Relaxed crystal structures

AgZn3GaS5 (P1), relaxed in HSE06:
{"group": "P1", "cell": {"a": 6.365, "b": 6.709, "c": 10.26, "alpha": 70.97, "beta": 90, "gamma": 89.96}, "sites": [["Ag", "1a", 0, 0, 0], ["Ag", "1a", 0.4982, 0.1311, 0.4015], ["Zn", "1a", 0.0045, 0.7857, 0.4065], ["Zn", "1a", 0.0053, 0.4065, 0.1986], ["Zn", "1a", 0.4957, 0.3417, 0.9976], ["Zn", "1a", 0.5073, 0.923, 0.8071], ["Zn", "1a", 0.5111, 0.5225, 0.6022], ["Zn", "1a", 1.0015, 0.5949, 0.8027], ["Ga", "1a", 0.0037, 0.1901, 0.6003], ["Ga", "1a", 0.5044, 0.7258, 0.2022], ["S", "1a", 0.0995, 0.1272, 0.4027], ["S", "1a", 0.1332, 0.5128, 0.6047], ["S", "1a", 0.1329, 0.3559, 1.0012], ["S", "1a", 0.1368, 0.9301, 0.7834], ["S", "1a", 0.1453, 0.7197, 0.2157], ["S", "1a", 0.6012, 0.9962, 0.009], ["S", "1a", 0.6316, 0.5984, 0.7973], ["S", "1a", 0.6347, 0.7724, 0.3988], ["S", "1a", 0.6354, 0.418, 0.188], ["S", "1a", 0.6451, 0.1912, 0.6176]]}

Mg2HgZn2Se5 (I-4m2), relaxed in HSE06:
{"group": "I-4m2", "cell": {"a": 4.161, "c": 29.632}, "sites": [["Mg", "4e", 0, 0, 0.199], ["Hg", "2a", 0, 0, 0], ["Zn", "4e", 0, 0, 0.3984], ["Se", "2c", 0, 0.5, 0.25], ["Se", "4f", 0, 0.5, 0.0557], ["Se", "4f", 0, 0.5, 0.648]]}

Mg2HgZn2Se5 (C2), relaxed in HSE06:
{"group": "C2", "cell": {"a": 13.252, "b": 5.9, "c": 9.354, "beta": 135.59}, "sites": [["Hg", "2a", 0, 0, 0], ["Zn", "4c", 0.3984, -0.0005, 0.2008], ["Mg", "4c", 0.8026, 0.0007, 0.3996], ["Se", "4c", 0.2067, 0.2568, 0.0948], ["Se", "4c", 0.5984, 0.2315, 0.3076], ["Se", "2b", 0, 0.2656, 0.5]]}

NaZn2InTe4 (I-42m), relaxed in HSE06:
{"group": "I-42m", "cell": {"a": 6.464, "c": 12.731}, "sites": [["Na", "2a", 0, 0, 0], ["Zn", "4d", 0, 0.5, 0.25], ["In", "2b", 0, 0, 0.5], ["Te", "8i", 0.2394, 0.2394, 0.3624]]}

NaZn2InTe4 (I-4), relaxed in HSE06:
{"group": "I-4", "cell": {"a": 6.446, "c": 12.758}, "sites": [["Zn", "2a", 0, 0, 0], ["In", "2b", 0, 0, 0.5], ["Na", "2c", 0, 0.5, 0.25], ["Zn", "2d", 0, 0.5, 0.75], ["Te", "8g", 0.2608, 0.2219, 0.1213]]}

MgCdZn2Te4 (I-4), relaxed in HSE06:
{"group": "I-4", "cell": {"a": 6.349, "c": 12.571}, "sites": [["Zn", "2a", 0, 0, 0], ["Cd", "2b", 0, 0, 0.5], ["Mg", "2c", 0, 0.5, 0.25], ["Zn", "2d", 0, 0.5, 0.75], ["Te", "8g", 0.247, 0.2302, 0.1264]]}

Cd3ZnSe4 (I-42m), relaxed in HSE06:
{"group": "I-42m", "cell": {"a": 6.034, "c": 12.043}, "sites": [["Zn", "2a", 0, 0, 0], ["Cd", "2b", 0, 0, 0.5], ["Cd", "4d", 0, 0.5, 0.25], ["Se", "8i", 0.2371, 0.2371, 0.1194]]}
